Relaxed point defects in LuBr3Sb (P-3)

Each is one defect in a periodic cell, named by the atoms that it adds and removes. Nearby atoms may have rearranged, and its site needn't be the most stable one. Unless it was free, the lattice is the bulk crystal's, which may come from another functional.

Sn in place of one Sb atom (Br54Lu18Sb17Sn, charge -1), relaxed in r2SCAN+rVV10:
90
Lattice="10.4254 6.0191 0 0 12.0382 0 0 0 24.1794" pbc="T T T"
Lu 3.473 2.006 0.007
Lu 6.95 8.026 0.006
Lu 10.423 14.045 0.006
Br 2.249 3.905 1.567
Br 5.92 6.013 1.565
Br 2.256 8.14 1.566
Br 9.207 8.139 1.567
Br 5.724 9.925 1.568
Br 2.444 12.032 1.568
Br 9.393 12.032 1.566
Br 5.731 14.158 1.566
Br 9.2 15.945 1.567
Br 1.223 1.881 4.746
Br 4.496 4.012 4.742
Br 1.228 6.134 4.736
Br 8.179 6.138 4.746
Br 4.703 7.899 4.737
Br 1.014 10.038 4.734
Br 7.966 10.032 4.741
Br 4.702 12.156 4.739
Br 8.17 13.921 4.741
Lu 3.472 6.017 6.334
Lu 0.001 8.024 6.322
Lu 6.946 8.025 6.33
Lu -0.001 12.033 6.34
Lu 6.946 12.035 6.336
Lu 3.476 14.041 6.329
Br 2.416 4.007 7.858
Br 5.735 6.113 7.873
Br 2.267 7.946 7.851
Br 9.21 7.93 7.874
Br 5.891 10.026 7.874
Br 2.264 12.128 7.874
Br 9.215 12.125 7.855
Br 5.735 13.95 7.879
Br 9.373 16.043 7.874
Sn 1.161 6.009 11.165
Sb 8.097 5.989 11.244
Sb 8.108 10.067 11.249
Sb 1.175 2.017 11.261
Sb 4.592 4.022 11.266
Sb 4.588 8.042 11.286
Sb 1.204 9.999 11.286
Sb 4.636 12.032 11.293
Sb 8.135 14.011 11.261
Sb 2.298 4.011 12.933
Sb 5.78 6.021 12.896
Sb 9.247 8.024 12.864
Sb 5.816 10.01 12.919
Sb 2.3 12.046 12.921
Sb 9.287 12.027 12.926
Sb 5.804 14.068 12.896
Sb 9.283 16.028 12.894
Sb 2.292 7.982 12.955
Br 1.048 2.01 16.301
Br 4.688 4.105 16.304
Br 1.211 5.926 16.311
Br 8.161 5.927 16.298
Br 4.536 8.026 16.31
Br 1.212 10.126 16.306
Br 8.164 10.116 16.31
Br 4.686 11.945 16.298
Br 8.002 14.051 16.305
Lu -0.001 0.004 17.838
Lu 0.001 4.012 17.849
Lu 6.949 4.015 17.846
Lu 3.477 6.019 17.842
Lu 3.477 10.032 17.843
Lu 6.952 12.038 17.834
Br 2.25 4.135 19.438
Br 5.721 5.901 19.44
Br 2.457 8.025 19.435
Br 9.408 8.022 19.439
Br 5.723 10.159 19.435
Br 2.246 11.921 19.429
Br 9.194 11.92 19.433
Br 5.933 14.041 19.432
Br 9.2 16.176 19.433
Br 1.225 2.113 22.612
Br 4.693 3.899 22.614
Br 1.03 6.025 22.612
Br 7.981 6.025 22.613
Br 4.701 8.132 22.613
Br 1.218 9.918 22.613
Br 8.169 9.919 22.612
Br 4.507 12.044 22.613
Br 8.176 14.151 22.61
Lu 0 4.013 24.173
Lu 3.476 10.032 24.173
Lu 6.952 16.05 24.173

Sn in place of one Sb atom (Br54Lu18Sb17Sn, charge +1), relaxed in r2SCAN+rVV10:
90
Lattice="10.4254 6.0191 0 0 12.0382 0 0 0 24.1794" pbc="T T T"
Lu 3.474 2.006 0
Lu 6.951 8.026 0.002
Lu 10.424 14.045 0.001
Br 2.251 3.904 1.57
Br 5.921 6.015 1.569
Br 2.255 8.14 1.569
Br 9.206 8.138 1.572
Br 5.726 9.925 1.57
Br 2.444 12.035 1.569
Br 9.393 12.034 1.569
Br 5.729 14.155 1.568
Br 9.202 15.944 1.57
Br 1.033 10.041 4.749
Br 1.208 1.896 4.76
Br 4.517 4.009 4.753
Br 1.216 6.11 4.752
Br 8.162 6.105 4.78
Br 4.702 7.917 4.753
Br 7.991 10.024 4.765
Br 4.685 12.115 4.768
Br 8.16 13.933 4.75
Lu 3.475 6.018 6.296
Lu 0 8.025 6.284
Lu 6.949 8.02 6.313
Lu -0.001 12.032 6.318
Lu 6.949 12.032 6.305
Lu 3.473 14.038 6.292
Br 2.445 4.008 7.883
Br 5.713 6.139 7.913
Br 2.263 7.938 7.858
Br 9.207 7.917 7.9
Br 5.931 10.028 7.919
Br 9.211 12.147 7.881
Br 2.251 12.153 7.911
Br 5.738 13.954 7.871
Br 9.411 16.039 7.911
Sn 1.145 5.904 11.039
Sb 4.614 12.018 11.083
Sb 1.12 2.055 11.234
Sb 4.635 3.981 11.249
Sb 8.092 6.041 11.203
Sb 8.201 10.038 11.212
Sb 8.085 14.018 11.218
Sb 1.161 9.857 11.32
Sb 4.451 7.906 11.356
Sb 5.812 10.134 12.839
Sb 2.39 12.089 12.86
Sb 9.327 12.151 12.949
Sb 5.776 13.997 12.901
Sb 9.215 16.089 12.919
Sb 2.371 4.067 12.962
Sb 5.845 5.994 12.963
Sb 9.268 8.058 12.95
Sb 2.249 8.008 13.171
Br 1.232 10.165 16.245
Br 1.035 2.016 16.262
Br 4.696 4.124 16.269
Br 1.216 5.919 16.29
Br 8.17 5.923 16.264
Br 4.521 8.027 16.263
Br 8.182 10.149 16.255
Br 4.699 11.929 16.256
Br 7.977 14.057 16.255
Lu 0 0.007 17.848
Lu 6.951 12.042 17.843
Lu 6.953 4.018 17.857
Lu 3.48 6.02 17.862
Lu 3.48 10.038 17.852
Lu 10.423 10.03 17.866
Br 2.262 4.117 19.407
Br 5.739 5.926 19.404
Br 2.436 8.033 19.397
Br 9.383 8.021 19.404
Br 5.739 10.137 19.394
Br 2.259 11.942 19.392
Br 9.202 11.941 19.4
Br 5.913 14.045 19.396
Br 9.22 16.151 19.391
Br 1.223 2.114 22.603
Br 4.695 3.9 22.605
Br 1.031 6.023 22.605
Br 7.982 6.023 22.606
Br 4.7 8.133 22.605
Br 1.22 9.918 22.604
Br 8.171 9.919 22.604
Br 4.506 12.042 22.602
Br 8.175 14.153 22.602
Lu 0.001 4.012 24.173
Lu 3.476 10.033 24.172
Lu 6.952 16.049 24.172

Sn in place of one Sb atom (Br54Lu18Sb17Sn, atomic moments summing to 0.5 μB), relaxed in r2SCAN+rVV10:
90
Lattice="10.4254 6.0191 0 0 12.0382 0 0 0 24.1794" pbc="T T T"
Lu 3.473 2.005 0.005
Lu 6.949 8.026 0.004
Lu 10.423 14.045 0.003
Br 2.249 3.905 1.569
Br 5.919 6.013 1.566
Br 2.255 8.139 1.566
Br 9.205 8.138 1.569
Br 5.724 9.925 1.569
Br 2.443 12.032 1.569
Br 9.392 12.033 1.567
Br 5.73 14.157 1.567
Br 9.2 15.944 1.568
Br 1.218 1.888 4.749
Br 4.507 4.009 4.748
Br 1.222 6.125 4.739
Br 4.7 7.907 4.742
Br 1.022 10.038 4.74
Br 7.975 10.031 4.749
Br 4.695 12.14 4.746
Br 8.163 13.93 4.748
Br 8.171 6.124 4.753
Lu 3.471 6.017 6.312
Lu 0 8.024 6.302
Lu 6.947 8.022 6.314
Lu 6.944 12.035 6.319
Lu 3.474 14.038 6.31
Lu 10.423 18.053 6.322
Br 2.423 4.006 7.863
Br 5.726 6.121 7.884
Br 2.265 7.94 7.855
Br 9.206 7.924 7.884
Br 5.903 10.025 7.886
Br 2.257 12.134 7.885
Br 9.212 12.131 7.861
Br 5.73 13.942 7.885
Br 9.386 16.042 7.884
Sn 1.142 5.957 11.13
Sb 1.16 2.036 11.243
Sb 8.106 6.008 11.229
Sb 8.141 10.052 11.236
Sb 4.626 12.019 11.235
Sb 8.113 14.015 11.25
Sb 4.612 4.011 11.254
Sb 4.554 7.99 11.292
Sb 1.175 9.951 11.286
Sb 5.81 6.016 12.919
Sb 9.267 8.038 12.899
Sb 5.815 10.048 12.909
Sb 2.322 12.066 12.909
Sb 5.788 14.05 12.903
Sb 9.257 16.052 12.913
Sb 2.342 4.028 12.955
Sb 2.297 8.018 13.034
Sb 9.28 12.076 12.953
Br 1.04 2.011 16.294
Br 4.694 4.114 16.297
Br 1.215 5.921 16.307
Br 8.166 5.923 16.292
Br 4.532 8.027 16.304
Br 1.219 10.136 16.294
Br 8.168 10.123 16.301
Br 4.692 11.937 16.288
Br 7.994 14.052 16.296
Lu 0 0.003 17.856
Lu 0 4.011 17.867
Lu 6.951 4.016 17.863
Lu 3.479 6.018 17.862
Lu 3.478 10.034 17.861
Lu 6.951 12.039 17.851
Br 2.256 4.125 19.432
Br 5.728 5.91 19.434
Br 2.447 8.026 19.427
Br 9.397 8.022 19.433
Br 5.728 10.151 19.429
Br 2.252 11.931 19.424
Br 9.199 11.93 19.427
Br 5.922 14.042 19.424
Br 9.207 16.165 19.427
Br 1.224 2.112 22.609
Br 4.693 3.899 22.61
Br 1.03 6.024 22.609
Br 7.981 6.024 22.611
Br 4.7 8.132 22.609
Br 1.218 9.918 22.609
Br 8.169 9.919 22.609
Br 4.507 12.043 22.609
Br 8.175 14.15 22.606
Lu 0 4.012 24.173
Lu 3.476 10.032 24.172
Lu 6.951 16.049 24.172
